Relaxed point defects in CaSrSi (Pnma)

Each is one defect in a periodic cell, named by the atoms that it adds and removes. Nearby atoms may have rearranged, and its site needn't be the most stable one. Unless it was free, the lattice is the bulk crystal's, which may come from another functional.

One Si vacancy (Ca16Si15Sr16, charge +2), relaxed in r2SCAN:
47
Lattice="-8.0954 0 9.097 -8.0954 0 -9.097 -8.0954 -9.8655 0" pbc="T T T"
Ca -14.97 -8.63 -8.442
Sr -12.247 -6.045 -7.528
Sr -8.374 -1.353 -6.238
Si -14.023 -3.744 -5.525
Ca -10.967 -3.713 -5.211
Ca -13.318 -1.24 -3.872
Ca -13.335 -6.165 -3.843
Ca -5.244 -1.233 -3.833
Si -10.3 -6.197 -3.596
Si -10.243 -1.245 -3.599
Sr -16.102 -8.642 -2.864
Sr -16.021 -3.72 -2.932
Sr -7.919 -3.684 -2.93
Sr -20.071 -8.628 -1.629
Sr -11.929 -8.631 -1.571
Sr -11.961 -3.725 -1.613
Si -14.31 -6.19 -0.972
Si -6.199 -6.168 -0.956
Si -14.296 -1.22 -0.958
Si -6.233 -1.208 -0.979
Ca -9.272 -6.175 -0.689
Ca -17.378 -6.148 -0.683
Ca -9.307 -1.253 -0.679
Ca -14.98 -3.706 0.645
Ca -15.032 -8.638 0.694
Ca -6.9 -3.703 0.655
Si -18.118 -8.636 0.953
Si -9.901 -8.636 1.005
Si -18.061 -3.691 0.958
Si -9.974 -3.72 0.97
Sr -12.319 -6.186 1.633
Sr -12.238 -1.355 1.552
Sr -4.225 -1.228 1.623
Sr -16.361 -6.143 2.922
Sr -8.388 -6.043 2.859
Sr -8.267 -1.255 2.925
Si -14.03 -8.628 3.586
Si -14.031 -3.645 3.591
Ca -18.934 -8.629 3.862
Ca -10.95 -8.639 3.877
Ca -10.978 -3.687 3.889
Ca -13.32 -6.154 5.225
Si -10.246 -6.176 5.498
Si -10.301 -1.214 5.499
Sr -16.003 -8.641 6.174
Sr -11.942 -3.681 7.463
Ca -9.262 -1.22 8.4

One interstitial Si atom (Ca16Si17Sr16, charge +4), relaxed in r2SCAN:
49
Lattice="-8.0954 0 9.097 -8.0954 0 -9.097 -8.0954 -9.8655 0" pbc="T T T"
Ca -14.842 -8.634 -8.293
Sr -12.344 -6.25 -7.381
Sr -8.143 -1.24 -5.94
Si -13.947 -3.623 -5.531
Si -13.996 -8.539 -5.416
Ca -10.846 -3.687 -5.209
Ca -13.407 -5.975 -3.878
Ca -5.21 -1.244 -3.887
Ca -13.277 -1.25 -3.825
Si -10.244 -6.134 -3.544
Si -10.242 -1.249 -3.524
Sr -15.986 -8.588 -2.895
Sr -7.881 -3.77 -2.892
Sr -16.164 -3.472 -2.736
Sr -12.117 -8.182 -1.77
Sr -19.954 -8.602 -1.601
Sr -11.853 -3.75 -1.599
Ca -2.95 -1.208 -1.13
Si -6.156 -6.231 -0.896
Si -14.258 -6.104 -0.893
Si -14.346 -1.233 -0.869
Si -6.022 -1.226 -0.949
Ca -9.15 -6.199 -0.653
Ca -17.248 -6.149 -0.663
Ca -9.165 -1.244 -0.684
Si -16.533 -1.242 0.056
Si -17.802 -3.246 0.646
Si -9.702 -9.106 0.705
Ca -14.922 -8.646 0.674
Ca -6.819 -3.697 0.671
Ca -14.842 -3.72 0.794
Si -18.008 -8.601 0.969
Si -9.903 -3.756 0.959
Sr -12.336 -6.117 1.715
Sr -12.099 -1.236 1.744
Sr -4.31 -1.245 1.84
Sr -8.213 -1.24 2.905
Sr -16.255 -6.325 3.021
Sr -8.169 -6.019 3.022
Si -13.947 -8.723 3.574
Si -13.996 -3.805 3.672
Ca -10.835 -8.674 3.885
Ca -19.025 -8.568 3.885
Ca -10.925 -3.773 3.876
Ca -13.386 -6.373 5.225
Si -10.299 -1.25 5.23
Si -10.241 -6.224 5.539
Sr -16.129 -8.874 6.351
Sr -12.094 -4.128 7.301

One interstitial Si atom (Ca16Si17Sr16, charge -2), loosely relaxed in r2SCAN:
49
Lattice="-8.0954 0 9.097 -8.0954 0 -9.097 -8.0954 -9.8655 0" pbc="T T T"
Ca -15.047 -8.516 -8.447
Sr -12.196 -6.213 -7.46
Sr -8.218 -1.225 -6.213
Si -13.983 -8.634 -5.528
Si -13.788 -3.669 -5.342
Ca -10.793 -3.654 -5.265
Ca -13.263 -6.231 -3.893
Ca -5.207 -1.206 -3.861
Ca -13.293 -1.102 -3.891
Si -10.195 -6.156 -3.606
Si -10.209 -1.173 -3.595
Sr -16.093 -3.656 -3.061
Sr -16.012 -8.723 -2.834
Sr -7.871 -3.671 -2.839
Sr -12.215 -3.657 -2.057
Sr -19.998 -8.61 -1.625
Sr -11.903 -8.582 -1.629
Si -14.366 -6.246 -1.044
Si -6.155 -6.12 -0.976
Si -6.147 -1.214 -0.963
Si -14.377 -1.071 -1.03
Ca -17.328 -6.118 -0.713
Ca -9.338 -5.879 -0.479
Ca -9.352 -1.47 -0.488
Ca -15.032 -8.67 0.641
Ca -14.635 -3.658 0.622
Si -11.185 -3.662 0.563
Ca -6.469 -3.678 0.779
Si -18.046 -8.63 0.944
Si -17.999 -3.684 0.929
Si -9.962 -8.584 0.954
Sr -12.381 -6.298 1.577
Si -9.111 -3.689 1.625
Sr -4.098 -1.122 1.63
Sr -12.383 -1.032 1.576
Sr -16.309 -6.093 2.893
Sr -8.142 -1.165 3.048
Sr -8.147 -6.16 3.095
Si -13.985 -8.569 3.556
Ca -11.062 -3.668 3.745
Si -14.131 -3.649 3.67
Ca -18.947 -8.637 3.882
Ca -10.874 -8.564 3.881
Ca -13.324 -6.13 5.225
Si -10.304 -6.131 5.54
Si -10.269 -1.202 5.534
Sr -16.023 -8.491 6.252
Sr -11.889 -3.676 7.408
Ca -9.242 -1.218 8.403

One interstitial Si atom (Ca16Si17Sr16, charge +3, atomic moments summing to 0.3 μB), relaxed in r2SCAN:
49
Lattice="-8.0954 0 9.097 -8.0954 0 -9.097 -8.0954 -9.8655 0" pbc="T T T"
Ca -14.858 -8.653 -8.277
Sr -12.343 -6.246 -7.385
Sr -8.169 -1.235 -5.961
Si -13.94 -3.631 -5.551
Si -13.983 -8.539 -5.408
Ca -10.845 -3.684 -5.215
Ca -13.41 -5.969 -3.873
Ca -13.273 -1.249 -3.851
Ca -5.213 -1.239 -3.886
Si -10.246 -6.123 -3.556
Si -10.246 -1.25 -3.51
Sr -15.992 -8.59 -2.902
Sr -7.89 -3.765 -2.894
Sr -16.162 -3.42 -2.687
Sr -12.115 -8.197 -1.79
Sr -19.971 -8.621 -1.589
Sr -11.878 -3.727 -1.582
Ca -2.898 -1.22 -1.122
Si -6.02 -1.225 -0.953
Si -6.159 -6.247 -0.894
Si -14.259 -6.095 -0.884
Si -14.289 -1.236 -0.885
Ca -9.158 -6.212 -0.666
Ca -17.258 -6.133 -0.665
Ca -9.157 -1.241 -0.675
Si -16.511 -1.241 0.046
Si -9.732 -9.073 0.703
Ca -14.919 -8.643 0.673
Ca -6.815 -3.706 0.663
Si -17.824 -3.276 0.656
Ca -14.856 -3.698 0.818
Si -17.997 -8.597 0.968
Si -9.89 -3.76 0.955
Sr -12.338 -6.114 1.719
Sr -12.115 -1.24 1.741
Sr -4.295 -1.244 1.821
Sr -8.207 -1.24 2.895
Sr -16.259 -6.318 3.029
Sr -8.164 -6.029 3.016
Si -13.94 -8.714 3.559
Si -13.986 -3.798 3.689
Ca -10.837 -8.676 3.885
Ca -19.013 -8.566 3.887
Ca -10.915 -3.778 3.873
Ca -13.394 -6.377 5.227
Si -10.3 -1.253 5.213
Si -10.247 -6.226 5.533
Sr -16.144 -8.928 6.401
Sr -12.108 -4.124 7.296

One interstitial Si atom (Ca16Si17Sr16, charge -1, atomic moments summing to 0.3 μB), relaxed in r2SCAN:
49
Lattice="-8.0954 0 9.097 -8.0954 0 -9.097 -8.0954 -9.8655 0" pbc="T T T"
Ca -15.038 -8.528 -8.45
Sr -12.207 -6.219 -7.457
Sr -8.207 -1.232 -6.214
Si -13.989 -8.633 -5.53
Si -13.842 -3.671 -5.346
Ca -10.832 -3.659 -5.277
Ca -13.286 -6.241 -3.898
Ca -5.204 -1.2 -3.855
Ca -13.296 -1.102 -3.888
Si -10.201 -6.142 -3.597
Si -10.207 -1.198 -3.588
Sr -16.055 -3.666 -2.964
Sr -16.004 -8.705 -2.854
Sr -7.85 -3.672 -2.85
Sr -12.191 -3.674 -2.07
Sr -20.011 -8.606 -1.627
Sr -11.908 -8.575 -1.624
Si -14.366 -6.247 -1.041
Si -6.156 -6.114 -0.973
Si -6.173 -1.228 -0.959
Si -14.354 -1.079 -1.028
Ca -17.332 -6.129 -0.701
Ca -9.358 -5.92 -0.499
Ca -9.363 -1.398 -0.531
Ca -15.043 -8.67 0.631
Ca -14.63 -3.662 0.613
Si -11.252 -3.709 0.607
Ca -6.48 -3.678 0.779
Si -17.988 -3.678 0.933
Si -18.058 -8.631 0.955
Si -9.959 -8.589 0.962
Si -9.164 -3.657 1.501
Sr -12.404 -6.347 1.602
Sr -4.114 -1.118 1.63
Sr -12.38 -1.014 1.612
Sr -16.301 -6.091 2.877
Sr -8.13 -1.139 3.042
Sr -8.139 -6.161 3.052
Si -13.983 -8.567 3.561
Si -14.072 -3.654 3.643
Ca -11.017 -3.656 3.809
Ca -18.955 -8.622 3.894
Ca -10.862 -8.574 3.893
Ca -13.295 -6.127 5.229
Si -10.265 -6.118 5.521
Si -10.256 -1.202 5.529
Sr -16.002 -8.482 6.247
Sr -11.883 -3.665 7.428
Ca -9.231 -1.207 8.405

One interstitial Sr atom (Ca16Si16Sr17, charge +2), relaxed in r2SCAN:
49
Lattice="-8.0954 0 9.097 -8.0954 0 -9.097 -8.0954 -9.8655 0" pbc="T T T"
Ca -15.055 -8.608 -8.438
Sr -12.343 -6.19 -7.468
Sr -8.204 -1.137 -6.163
Si -14.001 -8.588 -5.483
Si -13.983 -3.695 -5.45
Ca -10.876 -3.7 -5.391
Ca -13.356 -6.161 -3.852
Ca -5.208 -1.217 -3.856
Ca -13.362 -1.243 -3.847
Si -10.204 -6.125 -3.601
Si -10.207 -1.291 -3.601
Sr -15.994 -8.661 -2.905
Sr -15.991 -3.705 -2.907
Sr -7.862 -3.699 -2.925
Sr -11.697 -3.711 -2.144
Sr -20.081 -8.65 -1.618
Sr -11.981 -8.611 -1.622
Si -6.219 -6.196 -0.993
Si -6.222 -1.205 -0.981
Si -14.278 -6.07 -0.832
Si -14.287 -1.31 -0.822
Ca -17.468 -6.199 -0.732
Ca -9.291 -6.166 -0.656
Ca -9.3 -1.239 -0.649
Ca -15.044 -8.659 0.657
Ca -15.594 -3.706 0.72
Sr -12.791 -3.689 0.717
Ca -6.79 -3.707 0.681
Si -18.361 -3.714 0.838
Si -9.963 -8.694 0.982
Si -18.055 -8.595 0.985
Si -9.842 -3.716 0.967
Sr -4.25 -1.219 1.629
Sr -12.241 -6.645 1.796
Sr -12.27 -0.751 1.81
Sr -16.295 -6.264 2.932
Sr -8.244 -6.143 2.942
Sr -8.244 -1.252 2.936
Si -14.035 -3.684 3.53
Si -14.009 -8.674 3.604
Ca -10.907 -3.698 3.883
Ca -10.873 -8.737 3.966
Ca -18.958 -8.535 3.966
Ca -13.304 -6.19 5.225
Si -10.26 -6.207 5.476
Si -10.26 -1.212 5.479
Sr -15.986 -8.618 6.195
Sr -12.008 -3.702 7.394
Ca -9.376 -1.211 8.367

Si in place of one Sr atom (Ca16Si17Sr15, charge +2), relaxed in r2SCAN:
48
Lattice="-8.0954 0 9.097 -8.0954 0 -9.097 -8.0954 -9.8655 0" pbc="T T T"
Ca -14.981 -8.629 -8.273
Sr -12.23 -5.999 -7.671
Sr -8.304 -1.503 -6.206
Si -14.096 -3.643 -5.584
Ca -11.064 -3.785 -5.325
Ca -18.071 -8.627 -4.769
Si -14.602 -8.634 -4.811
Ca -13.466 -6.084 -3.881
Ca -5.377 -1.32 -3.893
Ca -13.376 -1.238 -3.895
Si -10.4 -1.472 -3.698
Si -10.361 -6.207 -3.567
Sr -8.056 -3.824 -2.982
Sr -16.171 -3.575 -2.994
Si -14.814 -8.657 -2.362
Sr -20.263 -8.63 -1.681
Sr -11.876 -3.682 -1.724
Sr -11.725 -8.632 -1.639
Si -14.292 -6.541 -1.073
Si -6.193 -0.883 -1.092
Ca -17.346 -6.507 -1.041
Si -14.355 -1.254 -0.953
Ca -9.262 -0.933 -1.01
Si -6.249 -6.13 -0.947
Ca -9.269 -6.157 -0.608
Ca -14.989 -3.89 0.555
Ca -6.862 -3.515 0.578
Ca -15.169 -8.645 0.782
Si -18.013 -3.816 0.84
Si -9.903 -3.578 0.83
Si -18.314 -8.644 1.001
Si -9.86 -8.643 1.105
Sr -12.235 -1.401 1.413
Sr -12.223 -6.461 1.875
Sr -4.124 -0.952 1.877
Sr -16.494 -6.19 2.894
Sr -8.294 -5.885 2.901
Sr -8.399 -1.212 2.921
Si -14.107 -3.748 3.475
Si -14.122 -8.635 3.601
Ca -11.083 -3.621 3.757
Ca -19.213 -8.63 3.884
Ca -13.385 -6.166 5.191
Si -10.416 -5.922 5.398
Si -10.37 -1.203 5.528
Sr -16.068 -8.634 6.168
Sr -11.877 -3.716 7.373
Ca -9.277 -1.238 8.478

Si in place of one Sr atom (Ca16Si17Sr15, charge -4), relaxed in r2SCAN:
48
Lattice="-8.0954 0 9.097 -8.0954 0 -9.097 -8.0954 -9.8655 0" pbc="T T T"
Ca -14.984 -8.704 -8.461
Sr -12.296 -6.309 -7.473
Sr -8.235 -0.905 -5.858
Si -13.736 -8.764 -5.79
Si -14.089 -3.866 -5.477
Ca -11.039 -3.931 -5.2
Ca -13.447 -1.347 -3.868
Ca -5.218 -1.158 -3.836
Ca -13.832 -6.562 -3.712
Si -10.515 -1.496 -3.667
Si -10.21 -6.28 -3.511
Si -16.804 -7.573 -3.437
Sr -16.099 -3.855 -2.96
Sr -8.051 -3.7 -2.818
Sr -19.983 -8.543 -1.703
Sr -11.879 -8.645 -1.555
Sr -11.945 -3.723 -1.6
Ca -8.733 -0.214 -1.642
Si -14.333 -1.251 -0.982
Si -6.269 -6.212 -0.924
Si -5.994 -1.309 -0.853
Ca -17.11 -6.362 -0.798
Si -14.061 -6.024 -0.658
Ca -9.317 -6.218 -0.599
Ca -14.79 -8.628 0.678
Ca -6.929 -3.76 0.704
Ca -14.975 -3.605 0.811
Si -9.965 -8.735 1.04
Si -17.93 -8.642 0.969
Si -18.067 -3.847 0.952
Si -9.951 -3.768 1.02
Sr -12.112 -1.144 1.417
Sr -12.244 -6.104 1.817
Sr -4.113 -1.375 1.752
Sr -8.309 -1.256 2.685
Sr -16.363 -6.212 2.832
Sr -8.301 -6.303 2.957
Si -14.05 -8.678 3.629
Si -14.098 -3.645 3.744
Ca -18.964 -8.666 3.893
Ca -11.024 -3.594 3.855
Ca -10.944 -8.661 4.007
Ca -13.535 -6.178 5.254
Si -10.565 -6.026 5.501
Si -10.195 -1.249 5.53
Sr -16.027 -8.733 6.193
Sr -11.984 -3.789 7.494
Ca -9.289 -1.342 8.491

Si in place of one Sr atom (Ca16Si17Sr15, charge +1, atomic moments summing to 0.3 μB), loosely relaxed in r2SCAN:
48
Lattice="-8.0954 0 9.097 -8.0954 0 -9.097 -8.0954 -9.8655 0" pbc="T T T"
Ca -14.979 -8.635 -8.246
Sr -12.227 -6.027 -7.681
Sr -8.308 -1.543 -6.26
Si -14.111 -3.632 -5.571
Ca -11.088 -3.796 -5.326
Si -14.509 -8.637 -4.913
Ca -17.62 -8.632 -4.54
Ca -13.479 -6.096 -3.879
Ca -5.384 -1.312 -3.886
Ca -13.404 -1.227 -3.882
Si -10.413 -1.465 -3.723
Si -10.373 -6.211 -3.574
Sr -8.074 -3.82 -2.976
Sr -16.171 -3.587 -2.98
Si -15.017 -8.655 -2.382
Sr -20.257 -8.621 -1.714
Sr -11.891 -3.702 -1.712
Sr -11.832 -8.632 -1.631
Ca -17.302 -6.535 -1.073
Ca -9.21 -0.889 -1.057
Si -6.159 -0.94 -1.065
Si -14.258 -6.465 -1.049
Si -6.263 -6.123 -0.94
Si -14.369 -1.262 -0.947
Ca -9.301 -6.167 -0.623
Ca -14.973 -3.916 0.553
Ca -6.849 -3.483 0.566
Ca -15.16 -8.636 0.736
Si -9.904 -3.582 0.838
Si -18.02 -3.812 0.851
Si -18.325 -8.641 0.979
Si -9.848 -8.64 1.076
Sr -12.227 -1.374 1.404
Sr -4.087 -0.889 1.949
Sr -12.186 -6.526 1.952
Sr -8.303 -5.847 2.837
Sr -16.504 -6.209 2.878
Sr -8.405 -1.19 2.897
Si -14.115 -3.76 3.494
Si -14.234 -8.636 3.603
Ca -11.097 -3.612 3.757
Ca -19.225 -8.634 3.879
Ca -13.419 -6.172 5.204
Si -10.427 -5.938 5.373
Si -10.379 -1.208 5.521
Sr -16.114 -8.638 6.183
Sr -11.888 -3.702 7.376
Ca -9.308 -1.234 8.468

Si in place of one Sr atom (Ca16Si17Sr15, charge -3, atomic moments summing to 0.3 μB), relaxed in r2SCAN:
48
Lattice="-8.0954 0 9.097 -8.0954 0 -9.097 -8.0954 -9.8655 0" pbc="T T T"
Ca -15.016 -8.71 -8.459
Sr -12.328 -6.301 -7.468
Sr -8.245 -1.165 -6.037
Si -13.824 -8.762 -5.773
Si -14.071 -3.836 -5.494
Ca -11.04 -3.911 -5.211
Ca -13.419 -1.327 -3.876
Ca -13.706 -6.494 -3.757
Ca -5.274 -1.163 -3.846
Si -10.449 -1.463 -3.697
Si -10.272 -6.278 -3.513
Si -16.666 -7.387 -3.312
Sr -16.071 -3.865 -2.966
Sr -8.04 -3.716 -2.808
Sr -20.02 -8.56 -1.67
Ca -8.703 -0.186 -1.653
Sr -11.916 -8.677 -1.569
Sr -11.919 -3.712 -1.601
Si -14.329 -1.258 -0.988
Si -6.276 -6.202 -0.924
Si -6.007 -1.31 -0.851
Ca -17.194 -6.304 -0.663
Si -14.104 -6.067 -0.723
Ca -9.33 -6.232 -0.604
Ca -14.828 -8.635 0.696
Ca -6.949 -3.736 0.695
Ca -14.936 -3.653 0.765
Si -17.957 -8.651 0.99
Si -9.976 -8.735 1.032
Si -18.04 -3.805 0.977
Si -9.978 -3.79 1.022
Sr -12.132 -1.164 1.429
Sr -12.253 -6.169 1.788
Sr -4.135 -1.333 1.761
Sr -8.326 -1.272 2.711
Sr -8.252 -6.26 2.947
Sr -16.361 -6.2 2.908
Si -13.999 -8.661 3.634
Si -14.101 -3.689 3.723
Ca -19.014 -8.673 3.895
Ca -11.038 -3.605 3.85
Ca -10.843 -8.675 4.028
Ca -13.494 -6.19 5.273
Si -10.532 -6.036 5.542
Si -10.226 -1.258 5.518
Sr -16.031 -8.728 6.17
Sr -11.988 -3.747 7.501
Ca -9.288 -1.339 8.447

Si in place of one Ca atom (Ca15Si17Sr16, charge -4), relaxed in r2SCAN:
48
Lattice="-8.0954 0 9.097 -8.0954 0 -9.097 -8.0954 -9.8655 0" pbc="T T T"
Sr -12.864 -6.909 -7.656
Sr -8.18 -0.847 -6.266
Si -14.055 -3.751 -5.529
Ca -10.956 -3.787 -5.401
Si -13.936 -8.612 -5.108
Ca -13.246 -1.311 -4.044
Ca -13.323 -6.087 -3.818
Ca -5.241 -1.266 -3.783
Si -10.23 -1.248 -3.636
Si -10.21 -6.119 -3.527
Sr -16.049 -3.671 -2.855
Sr -7.94 -3.699 -2.931
Sr -16.032 -8.592 -2.788
Sr -20.293 -8.737 -1.584
Sr -12.058 -8.561 -1.643
Sr -11.882 -3.695 -1.647
Si -14.169 -1.456 -1.265
Si -6.169 -5.883 -1.174
Si -14.421 -6.135 -0.915
Si -6.266 -1.168 -0.892
Ca -9.316 -1.23 -0.65
Ca -9.1 -6.343 -0.589
Ca -17.511 -6.145 -0.606
Si -22.86 -9.47 0.174
Ca -14.932 -8.593 0.745
Ca -6.855 -3.687 0.679
Ca -15.009 -3.588 0.665
Si -9.905 -3.747 0.928
Si -17.992 -3.554 0.891
Si -18.085 -8.65 1.003
Si -10.404 -8.543 1.047
Sr -12.336 -6.058 1.582
Sr -4.185 -1.162 1.577
Sr -12.514 -1.061 1.622
Sr -8.27 -6.318 2.896
Sr -16.348 -6.148 2.929
Sr -8.27 -1.2 2.943
Si -13.989 -3.642 3.534
Si -14.093 -8.594 3.668
Ca -10.922 -3.631 3.818
Ca -11.061 -8.58 3.94
Ca -18.988 -8.599 4
Ca -13.284 -6.057 5.2
Si -10.227 -6.104 5.486
Si -10.241 -1.232 5.56
Sr -15.853 -8.617 6.318
Sr -11.905 -3.649 7.521
Ca -9.127 -0.978 8.503

Si in place of one Ca atom (Ca15Si17Sr16, charge -3, atomic moments summing to 0.3 μB), relaxed in r2SCAN:
48
Lattice="-8.0954 0 9.097 -8.0954 0 -9.097 -8.0954 -9.8655 0" pbc="T T T"
Sr -12.807 -6.877 -7.628
Sr -8.192 -0.857 -6.266
Si -14.065 -3.738 -5.519
Ca -10.97 -3.778 -5.405
Si -13.939 -8.621 -5.145
Ca -13.273 -1.296 -4.029
Ca -13.333 -6.1 -3.83
Ca -5.232 -1.263 -3.787
Si -10.241 -1.242 -3.644
Si -10.223 -6.11 -3.541
Sr -7.95 -3.682 -2.956
Sr -16.065 -3.687 -2.864
Sr -16.03 -8.6 -2.814
Sr -11.9 -3.683 -1.666
Sr -20.218 -8.734 -1.588
Sr -12.051 -8.581 -1.646
Si -14.193 -1.399 -1.227
Si -6.225 -5.979 -1.131
Si -14.398 -6.122 -0.913
Si -6.257 -1.197 -0.907
Ca -9.304 -1.231 -0.663
Ca -9.187 -6.272 -0.608
Ca -17.482 -6.145 -0.604
Si -22.782 -9.413 0.214
Ca -14.927 -8.599 0.738
Ca -6.871 -3.699 0.689
Ca -15.003 -3.616 0.683
Si -9.939 -3.717 0.933
Si -17.982 -3.557 0.89
Si -18.065 -8.648 0.998
Si -10.378 -8.547 1.024
Sr -12.342 -6.075 1.598
Sr -4.183 -1.173 1.568
Sr -12.439 -1.066 1.636
Sr -8.256 -6.36 2.875
Sr -16.355 -6.146 2.924
Sr -8.276 -1.202 2.937
Si -13.987 -3.64 3.549
Si -14.103 -8.592 3.671
Ca -10.914 -3.647 3.836
Ca -11.064 -8.583 3.924
Ca -18.988 -8.592 3.998
Ca -13.302 -6.068 5.209
Si -10.241 -6.125 5.499
Si -10.232 -1.227 5.567
Sr -15.898 -8.582 6.299
Sr -11.922 -3.659 7.534
Ca -9.122 -0.988 8.508

Sr in place of one Si atom (Ca16Si15Sr17, charge +2, atomic moments summing to 0.5 μB), relaxed in r2SCAN:
48
Lattice="-8.0954 0 9.097 -8.0954 0 -9.097 -8.0954 -9.8655 0" pbc="T T T"
Sr -12.343 -6.153 -7.538
Sr -8.605 -1.782 -6.316
Sr -15.06 -9.009 -5.718
Si -14.036 -3.632 -5.516
Ca -11.085 -3.795 -5.169
Ca -13.277 -1.191 -3.861
Ca -13.408 -6.173 -3.822
Ca -5.11 -1.308 -3.667
Si -10.304 -6.22 -3.583
Si -10.161 -1.225 -3.613
Sr -15.968 -3.669 -2.928
Sr -7.887 -3.668 -2.938
Sr -16.105 -8.592 -2.432
Sr -19.983 -8.585 -1.679
Sr -11.913 -8.592 -1.554
Sr -11.944 -3.762 -1.615
Si -6.176 -6.039 -1.098
Si -14.269 -1.275 -1.011
Si -14.272 -6.165 -0.875
Si -6.185 -1.175 -0.874
Ca -9.231 -6.158 -0.704
Ca -9.267 -1.285 -0.652
Ca -17.364 -6.096 -0.628
Ca -23.026 -8.555 0.178
Ca -14.908 -3.717 0.647
Ca -6.831 -3.667 0.636
Ca -14.947 -8.609 0.806
Si -18.022 -8.632 0.908
Si -18.117 -3.751 0.981
Si -9.96 -3.706 0.957
Si -9.689 -8.645 1.096
Sr -12.219 -1.324 1.492
Sr -12.27 -6.163 1.659
Sr -4.231 -1.226 1.677
Sr -8.388 -5.785 2.841
Sr -16.405 -6.151 2.91
Sr -8.232 -1.245 2.913
Si -13.926 -8.584 3.597
Si -14.028 -3.567 3.58
Ca -19.077 -8.677 3.829
Ca -10.852 -8.609 3.889
Ca -10.979 -3.617 3.893
Ca -13.295 -6.114 5.189
Si -10.195 -6.145 5.51
Si -10.204 -1.225 5.532
Sr -16.057 -8.619 5.972
Sr -11.902 -3.73 7.516
Ca -9.228 -1.218 8.397

Sr in place of one Si atom (Ca16Si15Sr17, charge -2), relaxed in r2SCAN:
48
Lattice="-8.0954 0 9.097 -8.0954 0 -9.097 -8.0954 -9.8655 0" pbc="T T T"
Sr -12.281 -6.135 -7.609
Sr -8.403 -1.652 -6.264
Sr -15.118 -8.668 -5.769
Si -13.996 -3.665 -5.524
Ca -11.016 -3.795 -5.194
Ca -13.254 -1.224 -3.895
Ca -13.359 -6.176 -3.776
Ca -5.254 -1.273 -3.721
Si -10.233 -6.198 -3.561
Si -10.18 -1.249 -3.597
Sr -15.955 -3.686 -2.97
Sr -7.915 -3.728 -2.96
Sr -15.992 -8.642 -2.625
Sr -19.961 -8.603 -1.672
Sr -11.92 -8.608 -1.557
Sr -11.951 -3.747 -1.612
Si -6.188 -6.091 -1.112
Si -14.274 -1.321 -1.115
Si -14.278 -6.157 -0.853
Si -6.188 -1.22 -0.818
Ca -9.209 -6.197 -0.659
Ca -17.327 -6.137 -0.673
Ca -9.264 -1.258 -0.649
Ca -22.992 -8.626 0.288
Ca -14.926 -3.698 0.657
Ca -6.83 -3.724 0.667
Ca -14.961 -8.622 0.771
Si -18.017 -8.627 0.955
Si -18.059 -3.73 0.969
Si -9.966 -3.696 0.983
Si -9.757 -8.649 1.105
Sr -12.338 -1.261 1.492
Sr -12.299 -6.149 1.678
Sr -4.187 -1.229 1.684
Sr -16.371 -6.161 2.919
Sr -8.423 -5.765 2.924
Sr -8.263 -1.242 2.91
Si -13.914 -8.632 3.569
Si -14.031 -3.734 3.578
Ca -19.23 -8.65 3.88
Ca -10.828 -8.607 3.923
Ca -11.038 -3.599 3.895
Ca -13.298 -6.161 5.194
Si -10.287 -6.083 5.541
Si -10.255 -1.207 5.534
Sr -16.033 -8.643 5.984
Sr -11.904 -3.699 7.483
Ca -9.21 -1.202 8.414

Sr in place of one Si atom (Ca16Si15Sr17, charge +3, atomic moments summing to 0.3 μB), relaxed in r2SCAN:
48
Lattice="-8.0954 0 9.097 -8.0954 0 -9.097 -8.0954 -9.8655 0" pbc="T T T"
Sr -12.279 -6.12 -7.581
Sr -8.526 -1.746 -6.306
Sr -15.114 -8.689 -5.766
Si -14.037 -3.741 -5.531
Ca -11.048 -3.799 -5.173
Ca -13.276 -1.23 -3.878
Ca -13.342 -6.117 -3.7
Ca -5.221 -1.299 -3.67
Si -10.295 -6.23 -3.582
Si -10.156 -1.248 -3.604
Sr -15.992 -3.677 -2.927
Sr -7.899 -3.709 -2.925
Sr -16.094 -8.632 -2.418
Sr -19.97 -8.612 -1.687
Sr -11.927 -8.628 -1.551
Sr -11.921 -3.734 -1.592
Si -6.164 -6.055 -1.081
Si -14.269 -1.33 -1.05
Si -14.271 -6.195 -0.857
Si -6.185 -1.186 -0.854
Ca -9.227 -6.178 -0.7
Ca -17.348 -6.104 -0.637
Ca -9.266 -1.293 -0.642
Ca -23.01 -8.615 0.112
Ca -14.91 -3.733 0.636
Ca -6.826 -3.676 0.619
Ca -14.953 -8.63 0.818
Si -18.035 -8.634 0.922
Si -18.099 -3.737 0.974
Si -9.996 -3.683 0.968
Si -9.647 -8.635 1.108
Sr -12.265 -1.284 1.508
Sr -12.283 -6.191 1.677
Sr -4.203 -1.225 1.675
Sr -8.492 -5.68 2.801
Sr -16.369 -6.139 2.907
Sr -8.264 -1.26 2.901
Si -13.911 -8.626 3.599
Si -14.033 -3.62 3.595
Ca -19.057 -8.636 3.829
Ca -10.839 -8.634 3.891
Ca -11.031 -3.598 3.911
Ca -13.277 -6.155 5.199
Si -10.155 -6.166 5.496
Si -10.278 -1.186 5.519
Sr -16.044 -8.633 5.951
Sr -11.909 -3.682 7.503
Ca -9.224 -1.219 8.404
